Relaxed structures from a DFT study of NH3 adsorbed on Si-terminated hexagonal MoSi2(10-11)

They can include metastable forms and reference structures, such as a clean host or a free molecule. Learned potentials proposed many of the starting structures, and made any amorphous part.

A slab (H3Mo18NSi42), relaxed in rev-vdW-DF2 with the first 27 atoms held:
64
Lattice="10.3614 0 0 -1.1248 10.3002 0 0 0 22.5" pbc="T T F"
Si 4.466 0.665 6
Si 9.451 2.389 6.018
Si 7.545 4.098 6
Si 2.169 5.822 6.018
Si 0.262 7.532 6
Si 5.248 9.255 6.018
Si 1.502 1.751 6.596
Si 4.58 5.184 6.596
Si 7.659 8.617 6.596
Si 7.383 1.099 7.139
Mo 5.476 2.832 7.148
Si 0.1 4.532 7.139
Mo 8.555 6.265 7.148
Si 3.179 7.965 7.139
Mo 1.273 9.699 7.148
Mo 9.818 0.487 7.717
Mo 2.536 3.92 7.717
Mo 5.614 7.354 7.717
Si 3.408 1.566 8.296
Mo 8.417 3.292 8.287
Si 6.487 4.999 8.296
Mo 1.134 6.726 8.287
Si -0.796 8.433 8.296
Mo 4.213 10.159 8.287
Si 0.491 2.657 8.839
Si 3.57 6.09 8.839
Si 6.649 9.524 8.839
Si 1.392 0.37 9.372
Si 6.362 2.105 9.434
Si 4.468 3.804 9.37
Si 9.439 5.542 9.422
Si 7.547 7.236 9.377
Si 2.161 8.971 9.43
Si 8.781 1.466 10.063
Si 1.488 4.913 10.072
Si 4.565 8.354 10.088
Mo 2.335 2.555 10.486
Mo 5.427 5.993 10.478
Mo 8.498 9.419 10.48
Si 4.275 0.842 10.583
Si 7.348 4.263 10.62
Si 0.071 7.7 10.586
Mo 9.794 3.633 11.127
Mo 6.709 0.197 11.204
Mo 2.502 7.062 11.18
Mo 5.247 3.06 11.594
Mo 8.34 6.476 11.619
Mo 1.053 9.919 11.613
Si 0.296 1.281 11.836
Si 3.382 4.711 11.818
Si 6.473 8.135 11.837
Si 0.385 5.821 12.217
Si 3.451 9.295 12.239
Si 7.641 2.391 12.275
Si 3.229 1.729 12.83
Si 1.482 3.45 12.827
Si 6.218 5.177 12.816
Si 4.543 6.907 12.823
Si 9.408 8.577 12.818
Si 7.669 10.266 12.811
N 8.058 2.802 14.181
H 8.033 3.832 14.274
H 8.997 2.46 14.429
H 7.361 2.397 14.82

A slab (H3Mo18NSi42), relaxed in rev-vdW-DF2 with the first 27 atoms held:
64
Lattice="10.3614 0 0 -1.1248 10.3002 0 0 0 22.5" pbc="T T F"
Si 4.466 0.665 6
Si 9.451 2.389 6.018
Si 7.545 4.098 6
Si 2.169 5.822 6.018
Si 0.262 7.532 6
Si 5.248 9.255 6.018
Si 1.502 1.751 6.596
Si 4.58 5.184 6.596
Si 7.659 8.617 6.596
Si 7.383 1.099 7.139
Mo 5.476 2.832 7.148
Si 0.1 4.532 7.139
Mo 8.555 6.265 7.148
Si 3.179 7.965 7.139
Mo 1.273 9.699 7.148
Mo 9.818 0.487 7.717
Mo 2.536 3.92 7.717
Mo 5.614 7.354 7.717
Si 3.408 1.566 8.296
Mo 8.417 3.292 8.287
Si 6.487 4.999 8.296
Mo 1.134 6.726 8.287
Si -0.796 8.433 8.296
Mo 4.213 10.159 8.287
Si 0.491 2.657 8.839
Si 3.57 6.09 8.839
Si 6.649 9.524 8.839
Si 1.389 0.371 9.37
Si 6.36 2.108 9.423
Si 4.468 3.803 9.377
Si 9.443 5.538 9.43
Si 7.549 7.237 9.372
Si 2.158 8.972 9.434
Si 8.77 1.479 10.073
Si 1.486 4.92 10.088
Si 4.577 8.333 10.063
Mo 2.348 2.559 10.478
Mo 5.419 5.985 10.48
Mo 8.492 9.422 10.486
Si 4.269 0.83 10.62
Si 7.354 4.267 10.586
Si 0.071 7.709 10.583
Mo 6.714 0.199 11.129
Mo 9.784 3.629 11.18
Mo 2.505 7.064 11.203
Mo 5.26 3.043 11.619
Mo 8.335 6.486 11.613
Mo 1.042 9.926 11.594
Si 0.302 1.278 11.818
Si 3.394 4.702 11.836
Si 6.454 8.148 11.836
Si 7.667 2.388 12.217
Si 0.372 5.861 12.239
Si 3.437 9.258 12.276
Si 8.764 0.017 12.827
Si 3.139 1.743 12.816
Si 1.463 3.473 12.823
Si 6.33 5.143 12.818
Si 4.59 6.832 12.81
Si 9.386 8.595 12.83
N 3.835 9.656 14.189
H 4.936 0.384 14.291
H 4.768 9.307 14.447
H 3.127 9.246 14.812
